Relaxed structures from a DFT study of Cl substituting for Sc at the Σ5 (310)[001] symmetric tilt grain boundary in L12 Al3Sc

They can include metastable forms and reference structures, such as a clean host or a free molecule. Learned potentials proposed many of the starting structures, and made any amorphous part.

A periodic cell (Al132ClSc43), relaxed in r2SCAN with the first 24 atoms held:
176
Lattice="8.1732 0 0 4.0866 12.923 0 0 0 29.1493" pbc="T T T"
Al 3.065 8.679 0.652
Al 7.152 8.679 0.652
Al 3.065 2.18 0.864
Al 7.152 2.18 0.864
Al 1.022 0.281 1.239
Al 5.108 0.281 1.239
Al 5.108 6.674 1.205
Al 9.195 6.674 1.205
Al 3.065 4.714 1.862
Al 7.152 4.714 1.862
Sc 7.152 11.267 1.947
Sc 11.238 11.267 1.947
Al 3.065 8.885 27.265
Al 7.152 8.885 27.265
Al 3.065 2.257 27.366
Al 7.152 2.257 27.366
Sc 5.108 10.694 28.375
Sc 9.195 10.694 28.375
Al 7.152 12.734 28.604
Al 11.238 12.734 28.604
Sc 5.108 3.984 28.725
Sc 9.195 3.984 28.725
Al 3.065 6.12 28.768
Al 7.152 6.12 28.768
Al 5.107 9.308 2.43
Al 9.195 9.308 2.43
Al 1.022 2.915 2.5
Al 5.108 2.915 2.499
Sc 3.065 7.351 3.215
Sc 7.152 7.351 3.212
Al 3.066 0.915 3.251
Al 7.152 0.915 3.251
Al 5.107 5.423 3.849
Al 5.107 11.899 3.846
Al 9.195 11.899 3.847
Al 9.195 5.423 3.85
Sc 3.066 3.509 4.529
Sc 7.152 3.509 4.529
Al 7.151 9.938 4.482
Al 11.237 9.936 4.49
Al 1.023 1.553 5.144
Al 5.107 1.553 5.144
Al 5.107 8.003 5.142
Al 9.196 8.003 5.142
Al 3.065 6.071 5.816
Al 7.15 6.07 5.806
Sc 7.151 12.527 5.779
Sc 11.237 12.529 5.782
Al 5.108 10.579 6.431
Al 9.195 10.579 6.431
Al 5.105 4.137 6.457
Al 9.198 4.136 6.458
Al 3.063 2.187 7.097
Al 7.151 2.188 7.089
Sc 3.064 8.635 7.12
Sc 7.151 8.638 7.09
Al 1.023 0.245 7.718
Al 5.104 0.246 7.718
Al 5.113 6.702 7.746
Al 9.188 6.703 7.746
Sc 3.063 4.77 8.421
Sc 7.15 4.753 8.395
Al 7.151 11.22 8.362
Al 11.236 11.228 8.366
Al 5.113 9.278 9.029
Al 9.187 9.277 9.028
Al 1.022 2.826 9.05
Al 5.104 2.826 9.051
Sc 3.063 0.87 9.647
Sc 7.15 0.889 9.634
Al 7.15 7.318 9.729
Al 3.063 7.337 9.781
Al 5.091 11.876 10.299
Al 9.208 11.876 10.299
Al 5.119 5.419 10.356
Al 9.179 5.418 10.357
Sc 7.149 9.947 10.94
Sc 11.237 9.933 10.921
Al 3.063 3.406 10.996
Al 7.149 3.427 10.997
Al 1.014 1.504 11.637
Al 5.112 1.503 11.638
Al 5.2 7.958 11.634
Al 9.101 7.958 11.634
Al 11.237 12.587 12.244
Al 7.148 12.534 12.291
Sc 3.062 5.972 12.389
Sc 7.15 5.965 12.419
Al 5.099 3.99 12.676
Al 9.2 3.991 12.676
Al 5.19 10.688 12.833
Al 9.109 10.687 12.83
Cl 3.059 9.486 13.454
Sc 3.063 2.196 13.817
Sc 7.149 2.241 13.809
Al 0.974 0.154 14.044
Al 5.154 0.151 14.044
Al 5.081 6.855 14.233
Al 9.221 6.856 14.231
Sc 7.149 8.959 14.209
Al 5.13 4.248 15.208
Al 9.175 4.248 15.208
Al 5.099 10.726 15.486
Al 9.2 10.723 15.485
Al 3.063 6.2 15.755
Al 7.152 6.22 15.758
Al 7.152 12.647 15.845
Al 11.238 12.632 15.883
Sc 1.027 1.666 16.528
Sc 5.101 1.666 16.527
Al 5.175 8.236 16.476
Al 9.13 8.237 16.476
Al 3.064 3.623 16.993
Al 7.151 3.611 17.018
Al 7.151 10.057 17.142
Al 11.235 10.082 17.152
Sc 5.103 5.585 17.778
Sc 9.2 5.585 17.779
Al 5.118 12.035 17.869
Al 9.183 12.035 17.868
Al 7.151 1.035 18.441
Al 3.065 7.523 18.4
Al 7.151 7.517 18.425
Al 3.064 1.039 18.451
Al 1.022 2.993 19.067
Al 5.108 2.994 19.067
Sc 5.105 9.43 19.139
Sc 9.196 9.43 19.14
Al 3.064 4.923 19.718
Al 7.151 4.928 19.718
Al 11.236 11.387 19.739
Al 7.15 11.383 19.762
Sc 1.019 0.407 20.389
Sc 5.111 0.407 20.39
Al 5.107 6.855 20.39
Al 9.195 6.855 20.39
Al 3.063 2.349 21.018
Al 7.15 2.349 21.019
Al 3.065 8.795 21.057
Al 7.151 8.786 21.054
Sc 5.108 4.284 21.684
Sc 9.195 4.283 21.684
Al 5.108 10.737 21.7
Al 9.195 10.737 21.7
Al 3.065 6.215 22.317
Al 7.152 6.215 22.32
Al 7.151 12.673 22.325
Al 11.238 12.674 22.323
Al 1.022 1.698 22.956
Al 5.106 1.698 22.955
Sc 5.108 8.15 22.999
Sc 9.195 8.15 22.999
Al 3.065 3.645 23.624
Al 7.151 3.645 23.623
Al 7.151 10.089 23.65
Al 11.239 10.088 23.651
Al 5.108 5.575 24.32
Al 9.194 5.576 24.319
Sc 5.108 12.044 24.26
Sc 9.195 12.043 24.259
Al 3.065 1.035 24.884
Al 7.152 1.036 24.884
Al 3.066 7.466 24.94
Al 7.153 7.466 24.94
Sc 1.021 2.976 25.492
Sc 5.108 2.976 25.492
Al 5.108 9.491 25.593
Al 9.194 9.491 25.593
Al 7.151 11.406 26.229
Al 11.237 11.407 26.23
Al 3.065 4.867 26.342
Al 7.152 4.868 26.341
Al 1.022 0.452 26.901
Al 5.108 0.452 26.901
Sc 5.108 6.904 26.944
Sc 9.194 6.904 26.943

A periodic cell (Al132ClSc43), relaxed in r2SCAN with the first 24 atoms held:
176
Lattice="8.1732 0 0 4.0866 12.923 0 0 0 29.1493" pbc="T T T"
Al 3.065 8.679 0.652
Al 7.152 8.679 0.652
Al 3.065 2.18 0.864
Al 7.152 2.18 0.864
Al 1.022 0.281 1.239
Al 5.108 0.281 1.239
Al 5.108 6.674 1.205
Al 9.195 6.674 1.205
Al 3.065 4.714 1.862
Al 7.152 4.714 1.862
Sc 7.152 11.267 1.947
Sc 11.238 11.267 1.947
Al 3.065 8.885 27.265
Al 7.152 8.885 27.265
Al 3.065 2.257 27.366
Al 7.152 2.257 27.366
Sc 5.108 10.694 28.375
Sc 9.195 10.694 28.375
Al 7.152 12.734 28.604
Al 11.238 12.734 28.604
Sc 5.108 3.984 28.725
Sc 9.195 3.984 28.725
Al 3.065 6.12 28.768
Al 7.152 6.12 28.768
Al 5.109 9.309 2.43
Al 9.194 9.308 2.431
Al 1.023 2.917 2.498
Al 5.108 2.917 2.498
Al 7.151 0.915 3.249
Sc 3.065 7.351 3.214
Sc 7.152 7.351 3.216
Al 3.067 0.916 3.251
Al 5.108 5.423 3.847
Al 9.196 5.423 3.847
Al 5.108 11.901 3.845
Al 9.193 11.899 3.846
Sc 3.066 3.511 4.532
Sc 7.152 3.511 4.525
Al 7.151 9.94 4.484
Al 11.238 9.939 4.484
Al 1.021 1.557 5.144
Al 5.11 1.557 5.144
Al 5.109 8.003 5.144
Al 9.196 8.003 5.144
Al 3.065 6.07 5.81
Al 7.151 6.068 5.813
Sc 7.151 12.534 5.781
Sc 11.238 12.532 5.776
Al 5.108 10.581 6.424
Al 9.196 10.581 6.425
Al 5.111 4.137 6.464
Al 9.193 4.137 6.464
Al 3.065 2.195 7.095
Al 7.152 2.191 7.094
Sc 3.065 8.633 7.104
Sc 7.151 8.638 7.1
Al 1.017 0.252 7.714
Al 5.112 0.252 7.714
Al 5.112 6.702 7.751
Al 9.191 6.702 7.75
Sc 3.064 4.775 8.413
Sc 7.151 4.763 8.416
Al 7.151 11.22 8.35
Al 11.236 11.225 8.353
Al 5.107 2.825 9.049
Al 5.108 9.269 9.032
Al 9.193 9.27 9.032
Al 1.02 2.826 9.05
Sc 3.063 0.865 9.632
Sc 7.151 0.868 9.651
Al 3.064 7.342 9.731
Al 7.152 7.324 9.764
Al 5.108 11.873 10.274
Al 9.193 11.873 10.275
Al 5.121 5.428 10.386
Al 9.178 5.429 10.385
Sc 7.15 9.926 10.89
Sc 11.237 9.942 10.896
Al 3.064 3.402 11.014
Al 7.151 3.421 11.009
Al 1.049 1.491 11.622
Al 5.081 1.491 11.622
Al 5.118 8.042 11.761
Al 9.182 8.042 11.76
Sc 3.063 6.05 12.316
Al 11.236 12.443 12.325
Al 7.15 12.461 12.257
Sc 7.151 5.94 12.486
Al 5.026 3.937 12.716
Al 9.275 3.935 12.715
Al 5.115 10.665 12.768
Al 9.184 10.664 12.767
Sc 7.151 2.175 13.684
Al 1.087 0.214 14.002
Al 5.042 0.213 14.001
Sc 3.064 8.958 14.144
Al 5.071 6.856 14.205
Al 9.23 6.859 14.206
Sc 7.148 9.011 14.152
Cl 3.068 2.659 15.066
Al 5.734 4.411 15.147
Al 8.571 4.412 15.144
Al 9.227 10.75 15.435
Al 5.073 10.751 15.434
Al 3.065 6.254 15.81
Al 7.151 6.575 15.822
Al 7.153 12.509 15.843
Al 11.24 12.715 15.754
Sc 1.065 1.739 16.465
Sc 5.068 1.742 16.466
Al 5.05 8.255 16.453
Al 9.253 8.256 16.454
Al 7.15 10.005 17.078
Al 11.237 10.062 17.109
Al 3.067 3.749 17.245
Al 7.153 3.57 17.267
Sc 5.125 5.599 17.798
Sc 9.177 5.598 17.798
Al 5.09 12.035 17.813
Al 9.214 12.037 17.811
Al 3.066 1.03 18.421
Al 7.153 1.03 18.4
Al 3.064 7.525 18.447
Al 7.151 7.517 18.488
Al 1.048 2.989 19.086
Al 5.084 2.99 19.088
Sc 5.108 9.434 19.131
Sc 9.193 9.432 19.131
Al 7.151 11.38 19.711
Al 11.237 11.379 19.729
Al 7.151 4.936 19.759
Al 3.065 4.971 19.783
Sc 1.022 0.391 20.362
Sc 5.109 0.391 20.363
Al 5.11 6.864 20.41
Al 9.194 6.863 20.411
Al 3.065 2.342 21.019
Al 7.151 2.342 21.009
Al 3.065 8.787 21.057
Al 7.151 8.795 21.066
Sc 5.112 4.284 21.708
Sc 9.192 4.283 21.707
Al 5.113 10.735 21.693
Al 9.191 10.735 21.692
Al 3.065 6.22 22.342
Al 7.151 6.221 22.341
Al 7.152 12.666 22.309
Al 11.239 12.671 22.307
Al 1.021 1.689 22.949
Al 5.109 1.689 22.949
Sc 5.108 8.152 23.009
Sc 9.197 8.151 23.009
Al 3.065 3.639 23.631
Al 7.152 3.639 23.631
Al 11.24 10.089 23.648
Al 7.153 10.091 23.65
Al 5.109 5.575 24.332
Al 9.195 5.575 24.333
Sc 5.109 12.04 24.253
Sc 9.196 12.04 24.253
Al 3.066 1.032 24.876
Al 7.153 1.032 24.88
Al 3.067 7.467 24.949
Al 7.153 7.465 24.948
Sc 1.022 2.97 25.491
Sc 5.108 2.97 25.491
Al 5.108 9.493 25.596
Al 9.194 9.493 25.596
Al 7.151 11.407 26.229
Al 11.238 11.407 26.227
Al 3.065 4.865 26.346
Al 7.153 4.864 26.346
Al 1.022 0.449 26.899
Al 5.108 0.45 26.899
Sc 5.108 6.905 26.949
Sc 9.195 6.906 26.95

A periodic cell (Al132ClSc43), relaxed in r2SCAN with the first 24 atoms held:
176
Lattice="8.1732 0 0 4.0866 12.923 0 0 0 29.1493" pbc="T T T"
Al 3.065 8.679 0.652
Al 7.152 8.679 0.652
Al 3.065 2.18 0.864
Al 7.152 2.18 0.864
Al 1.022 0.281 1.239
Al 5.108 0.281 1.239
Al 5.108 6.674 1.205
Al 9.195 6.674 1.205
Al 3.065 4.714 1.862
Al 7.152 4.714 1.862
Sc 7.152 11.267 1.947
Sc 11.238 11.267 1.947
Al 3.065 8.885 27.265
Al 7.152 8.885 27.265
Al 3.065 2.257 27.366
Al 7.152 2.257 27.366
Sc 5.108 10.694 28.375
Sc 9.195 10.694 28.375
Al 7.152 12.734 28.604
Al 11.238 12.734 28.604
Sc 5.108 3.984 28.725
Sc 9.195 3.984 28.725
Al 3.065 6.12 28.768
Al 7.152 6.12 28.768
Al 5.108 9.314 2.432
Al 9.195 9.314 2.432
Al 1.022 2.922 2.503
Al 5.109 2.923 2.503
Sc 3.065 7.362 3.217
Sc 7.152 7.361 3.217
Al 3.064 0.924 3.255
Al 7.152 0.925 3.255
Al 5.107 11.914 3.85
Al 5.108 5.435 3.852
Al 9.194 5.434 3.851
Al 9.194 11.913 3.851
Sc 3.065 3.524 4.538
Sc 7.151 3.524 4.538
Al 7.151 9.955 4.489
Al 11.237 9.956 4.489
Al 5.107 8.022 5.145
Al 9.194 8.022 5.146
Al 1.021 1.573 5.153
Al 5.107 1.573 5.152
Al 3.065 6.09 5.814
Al 7.149 6.089 5.814
Sc 7.149 12.554 5.788
Sc 11.237 12.555 5.788
Al 5.107 10.607 6.432
Al 9.194 10.606 6.432
Al 5.108 4.161 6.471
Al 9.194 4.159 6.472
Al 3.064 2.215 7.11
Al 7.149 2.215 7.11
Sc 3.064 8.665 7.106
Sc 7.149 8.665 7.105
Al 1.019 0.282 7.734
Al 5.106 0.279 7.733
Al 5.106 6.73 7.743
Al 9.193 6.729 7.742
Sc 3.063 4.795 8.423
Sc 7.149 4.796 8.424
Al 7.145 11.256 8.363
Al 11.24 11.257 8.363
Al 5.106 9.3 9.038
Al 9.192 9.303 9.033
Al 1.018 2.861 9.07
Al 5.105 2.856 9.067
Sc 3.064 0.905 9.675
Sc 7.147 0.905 9.675
Al 3.064 7.367 9.741
Al 7.149 7.368 9.742
Al 5.105 11.911 10.308
Al 9.192 11.907 10.291
Al 5.105 5.473 10.371
Al 9.191 5.465 10.366
Sc 7.159 9.966 10.899
Sc 11.226 9.965 10.899
Al 3.066 3.456 11.016
Al 7.146 3.456 11.017
Al 1.019 1.534 11.657
Al 5.107 1.535 11.665
Al 9.192 8.08 11.748
Al 5.104 8.056 11.759
Al 7.175 12.487 12.304
Al 11.21 12.489 12.303
Sc 3.048 6.043 12.374
Sc 7.164 6.044 12.374
Al 9.193 4.04 12.697
Al 5.106 4.066 12.715
Al 5.106 10.581 12.745
Al 9.194 10.672 12.798
Sc 3.068 2.245 13.788
Sc 7.145 2.247 13.791
Al 1.018 0.01 13.954
Al 5.104 0.189 14.056
Al 5.107 6.767 14.217
Al 9.194 6.917 14.175
Sc 3.083 8.969 14.156
Sc 7.132 8.969 14.157
Al 9.194 4.423 15.189
Al 5.108 4.192 15.273
Al 5.107 10.755 15.428
Cl 1.023 1.732 15.479
Al 9.195 10.697 15.454
Al 3.051 6.287 15.796
Al 7.165 6.287 15.796
Al 7.179 12.524 15.869
Al 11.208 12.527 15.871
Al 5.109 8.225 16.447
Sc 5.107 1.626 16.541
Al 9.197 8.198 16.472
Al 3.047 3.587 17.038
Al 7.169 3.587 17.034
Al 7.151 9.978 17.108
Al 11.237 9.978 17.106
Sc 5.109 5.593 17.805
Sc 9.196 5.566 17.799
Al 5.111 12.002 17.829
Al 9.194 11.974 17.858
Al 3.011 1.017 18.351
Al 7.207 1.018 18.35
Al 3.063 7.481 18.445
Al 7.156 7.482 18.446
Al 1.022 2.939 18.984
Al 5.11 2.966 19.053
Sc 5.109 9.378 19.141
Sc 9.196 9.393 19.142
Al 3.06 4.89 19.716
Al 7.158 4.89 19.715
Al 7.146 11.352 19.73
Al 11.244 11.353 19.729
Sc 1.023 0.369 20.357
Sc 5.109 0.371 20.358
Al 5.11 6.826 20.403
Al 9.195 6.824 20.4
Al 3.055 2.315 20.986
Al 7.162 2.315 20.987
Al 3.065 8.766 21.063
Al 7.154 8.765 21.064
Sc 5.109 4.249 21.672
Sc 9.196 4.257 21.686
Al 5.11 10.712 21.687
Al 9.197 10.713 21.692
Al 3.067 6.189 22.325
Al 7.151 6.189 22.325
Al 7.154 12.649 22.299
Al 11.239 12.65 22.299
Al 1.023 1.675 22.934
Al 5.109 1.672 22.938
Sc 5.11 8.13 23.004
Sc 9.196 8.125 23.006
Al 3.067 3.617 23.613
Al 7.151 3.617 23.613
Al 7.154 10.072 23.647
Al 11.239 10.072 23.646
Sc 5.109 12.028 24.245
Sc 9.196 12.028 24.247
Al 5.109 5.553 24.319
Al 9.195 5.555 24.32
Al 3.067 1.021 24.874
Al 7.152 1.021 24.874
Al 3.067 7.45 24.943
Al 7.154 7.45 24.943
Sc 1.022 2.959 25.481
Sc 5.109 2.959 25.486
Al 5.108 9.482 25.591
Al 9.195 9.482 25.592
Al 7.152 11.4 26.225
Al 11.239 11.4 26.225
Al 3.065 4.856 26.341
Al 7.154 4.855 26.342
Al 1.022 0.443 26.895
Al 5.109 0.444 26.896
Sc 5.108 6.896 26.943
Sc 9.195 6.895 26.941

A periodic cell (Al132ClSc43), relaxed in r2SCAN with the first 24 atoms held:
176
Lattice="8.1732 0 0 4.0866 12.923 0 0 0 29.1493" pbc="T T T"
Al 3.065 8.679 0.652
Al 7.152 8.679 0.652
Al 3.065 2.18 0.864
Al 7.152 2.18 0.864
Al 1.022 0.281 1.239
Al 5.108 0.281 1.239
Al 5.108 6.674 1.205
Al 9.195 6.674 1.205
Al 3.065 4.714 1.862
Al 7.152 4.714 1.862
Sc 7.152 11.267 1.947
Sc 11.238 11.267 1.947
Al 3.065 8.885 27.265
Al 7.152 8.885 27.265
Al 3.065 2.257 27.366
Al 7.152 2.257 27.366
Sc 5.108 10.694 28.375
Sc 9.195 10.694 28.375
Al 7.152 12.734 28.604
Al 11.238 12.734 28.604
Sc 5.108 3.984 28.725
Sc 9.195 3.984 28.725
Al 3.065 6.12 28.768
Al 7.152 6.12 28.768
Al 5.108 9.316 2.427
Al 9.195 9.316 2.427
Al 1.023 2.925 2.502
Al 5.108 2.926 2.501
Sc 3.065 7.365 3.214
Sc 7.152 7.366 3.209
Al 3.066 0.933 3.252
Al 7.152 0.932 3.25
Al 5.109 5.44 3.85
Al 9.193 5.44 3.85
Al 5.108 11.924 3.843
Al 9.194 11.924 3.843
Sc 3.065 3.533 4.541
Sc 7.152 3.531 4.536
Al 7.151 9.964 4.481
Al 11.237 9.966 4.479
Al 5.11 8.028 5.136
Al 9.193 8.029 5.135
Al 1.021 1.585 5.15
Al 5.11 1.585 5.15
Al 3.065 6.102 5.812
Al 7.151 6.098 5.81
Sc 7.151 12.572 5.774
Sc 11.237 12.566 5.776
Al 5.111 10.624 6.418
Al 9.192 10.624 6.418
Al 5.111 4.169 6.472
Al 9.191 4.17 6.472
Al 3.064 2.226 7.114
Al 7.151 2.227 7.11
Sc 3.063 8.691 7.076
Sc 7.151 8.678 7.087
Al 1.02 0.303 7.727
Al 5.107 0.303 7.727
Al 5.1 6.745 7.738
Al 9.201 6.744 7.74
Al 7.15 11.284 8.337
Al 11.237 11.285 8.345
Sc 3.063 4.808 8.407
Sc 7.15 4.802 8.42
Al 5.106 9.335 9.002
Al 9.194 9.335 9.002
Al 1.025 2.877 9.077
Al 5.101 2.877 9.077
Sc 3.063 0.913 9.682
Sc 7.15 0.922 9.681
Al 7.15 7.394 9.705
Al 3.064 7.397 9.763
Al 5.105 11.935 10.297
Al 9.194 11.935 10.296
Al 5.061 5.497 10.386
Al 9.237 5.496 10.386
Sc 7.149 10.034 10.844
Sc 11.237 10.018 10.854
Al 3.062 3.503 11.042
Al 7.149 3.458 11.046
Al 5.175 8.088 11.638
Al 9.122 8.089 11.638
Al 1.024 1.551 11.673
Al 5.103 1.55 11.673
Sc 7.149 6.04 12.296
Al 7.149 12.486 12.326
Al 11.237 12.484 12.324
Al 5.066 4.107 12.721
Al 9.232 4.108 12.721
Al 5.1 10.629 12.777
Al 9.198 10.631 12.776
Cl 3.061 6.587 12.886
Sc 3.062 2.186 13.818
Sc 7.15 2.191 13.819
Al 1.019 0.156 14.043
Al 5.107 0.155 14.042
Sc 7.15 8.779 14.098
Al 5.118 6.635 14.184
Al 9.181 6.632 14.185
Sc 3.062 8.882 14.154
Al 5.063 4.184 15.292
Al 9.244 4.181 15.292
Al 5.12 10.665 15.425
Al 9.176 10.667 15.423
Al 7.151 12.615 15.829
Al 11.238 12.608 15.824
Al 7.15 6.233 15.895
Al 3.066 6.206 15.983
Al 5.11 8.119 16.416
Al 9.194 8.119 16.414
Sc 1.022 1.621 16.547
Sc 5.109 1.62 16.546
Al 7.152 3.581 17.007
Al 3.066 3.563 17.091
Al 7.15 9.952 17.068
Al 11.236 9.963 17.051
Al 5.109 11.958 17.817
Al 9.194 11.958 17.818
Sc 5.122 5.515 17.866
Sc 9.182 5.515 17.865
Al 3.066 0.972 18.443
Al 7.153 0.975 18.437
Al 3.065 7.444 18.459
Al 7.151 7.45 18.471
Al 1.019 2.926 19.099
Al 5.113 2.927 19.099
Sc 5.106 9.377 19.112
Sc 9.195 9.376 19.111
Al 7.151 11.322 19.732
Al 11.238 11.321 19.733
Al 3.065 4.866 19.773
Al 7.151 4.867 19.768
Sc 1.021 0.338 20.369
Sc 5.111 0.338 20.369
Al 5.108 6.814 20.417
Al 9.195 6.814 20.417
Al 3.065 2.289 21.031
Al 7.151 2.288 21.034
Al 7.151 8.75 21.054
Al 3.065 8.758 21.057
Sc 5.111 4.238 21.71
Sc 9.192 4.238 21.71
Al 5.11 10.692 21.688
Al 9.193 10.692 21.689
Al 3.065 6.176 22.341
Al 7.152 6.179 22.343
Al 7.152 12.626 22.315
Al 11.239 12.624 22.314
Al 1.022 1.651 22.956
Al 5.109 1.651 22.956
Sc 5.108 8.119 23.007
Sc 9.196 8.119 23.007
Al 3.065 3.608 23.633
Al 7.152 3.608 23.635
Al 7.152 10.059 23.649
Al 11.239 10.059 23.648
Al 5.109 5.548 24.331
Al 9.194 5.548 24.331
Sc 5.109 12.011 24.255
Sc 9.195 12.012 24.255
Al 3.066 1.007 24.886
Al 7.153 1.006 24.886
Al 3.067 7.445 24.947
Al 7.153 7.444 24.947
Sc 1.022 2.951 25.491
Sc 5.109 2.951 25.491
Al 5.108 9.474 25.594
Al 9.196 9.474 25.593
Al 7.151 11.395 26.23
Al 11.238 11.395 26.229
Al 3.066 4.851 26.346
Al 7.152 4.851 26.346
Al 1.022 0.439 26.9
Al 5.108 0.439 26.9
Sc 5.107 6.894 26.946
Sc 9.195 6.894 26.946

A periodic cell (Al132ClSc43), relaxed in r2SCAN with the first 24 atoms held:
176
Lattice="8.1732 0 0 4.0866 12.923 0 0 0 29.1493" pbc="T T T"
Al 3.065 8.679 0.652
Al 7.152 8.679 0.652
Al 3.065 2.18 0.864
Al 7.152 2.18 0.864
Al 1.022 0.281 1.239
Al 5.108 0.281 1.239
Al 5.108 6.674 1.205
Al 9.195 6.674 1.205
Al 3.065 4.714 1.862
Al 7.152 4.714 1.862
Sc 7.152 11.267 1.947
Sc 11.238 11.267 1.947
Al 3.065 8.885 27.265
Al 7.152 8.885 27.265
Al 3.065 2.257 27.366
Al 7.152 2.257 27.366
Sc 5.108 10.694 28.375
Sc 9.195 10.694 28.375
Al 7.152 12.734 28.604
Al 11.238 12.734 28.604
Sc 5.108 3.984 28.725
Sc 9.195 3.984 28.725
Al 3.065 6.12 28.768
Al 7.152 6.12 28.768
Al 5.108 9.319 2.434
Al 9.194 9.318 2.435
Al 1.021 2.929 2.5
Al 5.109 2.93 2.5
Al 7.152 0.93 3.25
Sc 3.065 7.374 3.223
Sc 7.152 7.373 3.22
Al 3.065 0.928 3.253
Al 9.192 5.45 3.852
Al 5.111 5.45 3.852
Al 5.108 11.917 3.851
Al 9.194 11.916 3.852
Sc 3.065 3.545 4.526
Sc 7.153 3.538 4.528
Al 7.151 9.961 4.496
Al 11.237 9.965 4.5
Al 1.023 1.583 5.137
Al 5.107 1.584 5.137
Al 5.11 8.037 5.161
Al 9.193 8.039 5.161
Al 3.064 6.113 5.823
Al 7.15 6.11 5.817
Sc 7.15 12.556 5.793
Sc 11.237 12.563 5.78
Al 5.109 4.188 6.457
Al 9.193 4.188 6.457
Al 5.097 10.614 6.452
Al 9.205 10.615 6.454
Al 3.064 2.242 7.072
Al 7.15 2.232 7.082
Sc 3.063 8.682 7.123
Sc 7.15 8.684 7.122
Al 1.016 0.29 7.71
Al 5.111 0.29 7.71
Al 5.101 6.764 7.763
Al 9.2 6.764 7.763
Sc 3.062 4.816 8.414
Sc 7.149 4.816 8.416
Al 11.236 11.246 8.446
Al 7.15 11.28 8.357
Al 1.018 2.885 9.033
Al 5.106 2.885 9.034
Al 5.042 9.335 9.124
Al 9.256 9.336 9.124
Sc 7.149 0.94 9.613
Sc 3.062 0.969 9.595
Al 7.148 7.371 9.752
Al 3.063 7.456 9.829
Al 5.109 11.936 10.274
Al 9.188 11.938 10.274
Al 5.098 5.481 10.358
Al 9.198 5.48 10.359
Sc 7.149 9.99 10.863
Al 7.148 3.444 10.998
Al 3.061 3.482 10.989
Al 1.033 1.563 11.6
Al 5.091 1.563 11.601
Al 5.181 8.018 11.719
Al 9.114 8.018 11.719
Cl 11.234 10.238 12.204
Al 7.15 12.665 12.163
Al 11.236 12.744 12.188
Sc 7.149 5.943 12.37
Sc 3.062 6.013 12.375
Al 5.092 4.038 12.69
Al 9.205 4.037 12.69
Al 5.421 10.728 12.826
Al 8.877 10.728 12.825
Sc 3.062 2.214 13.77
Sc 7.149 2.277 13.829
Al 0.987 0.174 13.986
Al 5.138 0.173 13.986
Al 5.103 6.752 14.181
Al 9.198 6.752 14.182
Sc 7.15 8.817 14.159
Sc 3.064 8.819 14.252
Al 5.111 4.201 15.237
Al 9.193 4.201 15.237
Al 5.113 10.704 15.437
Al 9.186 10.703 15.435
Al 3.065 6.178 15.784
Al 7.151 6.186 15.788
Al 7.152 12.6 15.786
Al 11.238 12.601 15.811
Al 5.115 8.152 16.449
Al 9.189 8.153 16.449
Sc 1.027 1.609 16.512
Sc 5.102 1.609 16.512
Al 3.065 3.564 17.009
Al 7.152 3.559 17.011
Al 7.15 9.947 17.085
Al 11.236 9.961 17.085
Sc 5.109 5.513 17.807
Sc 9.195 5.514 17.807
Al 5.11 11.955 17.822
Al 9.192 11.954 17.821
Al 3.066 0.971 18.422
Al 7.152 0.971 18.418
Al 3.065 7.449 18.429
Al 7.152 7.446 18.434
Al 1.022 2.927 19.064
Al 5.11 2.927 19.064
Sc 5.109 9.363 19.121
Sc 9.193 9.363 19.122
Al 3.065 4.867 19.73
Al 7.151 4.867 19.731
Al 7.15 11.318 19.726
Al 11.236 11.318 19.727
Sc 1.022 0.339 20.359
Sc 5.109 0.339 20.359
Al 5.109 6.804 20.397
Al 9.195 6.804 20.397
Al 3.064 2.289 21.009
Al 7.151 2.289 21.009
Al 3.065 8.737 21.05
Al 7.152 8.738 21.052
Sc 5.109 4.234 21.683
Sc 9.195 4.234 21.684
Al 5.108 10.689 21.686
Al 9.195 10.689 21.686
Al 3.065 6.174 22.324
Al 7.152 6.173 22.324
Al 7.152 12.626 22.308
Al 11.238 12.626 22.307
Al 1.022 1.652 22.943
Al 5.107 1.652 22.944
Sc 5.109 8.114 23.001
Sc 9.195 8.113 23.001
Al 3.065 3.606 23.619
Al 7.151 3.607 23.619
Al 7.152 10.055 23.645
Al 11.239 10.056 23.643
Al 5.109 5.545 24.32
Al 9.194 5.545 24.32
Sc 5.109 12.011 24.25
Sc 9.195 12.011 24.25
Al 3.066 1.008 24.879
Al 7.152 1.008 24.879
Al 3.067 7.442 24.942
Al 7.153 7.442 24.942
Sc 1.022 2.95 25.484
Sc 5.108 2.95 25.484
Al 5.108 9.473 25.591
Al 9.195 9.473 25.591
Al 7.151 11.395 26.227
Al 11.238 11.395 26.227
Al 3.066 4.851 26.342
Al 7.152 4.851 26.342
Al 1.021 0.438 26.896
Al 5.109 0.439 26.896
Sc 5.108 6.893 26.943
Sc 9.195 6.893 26.942
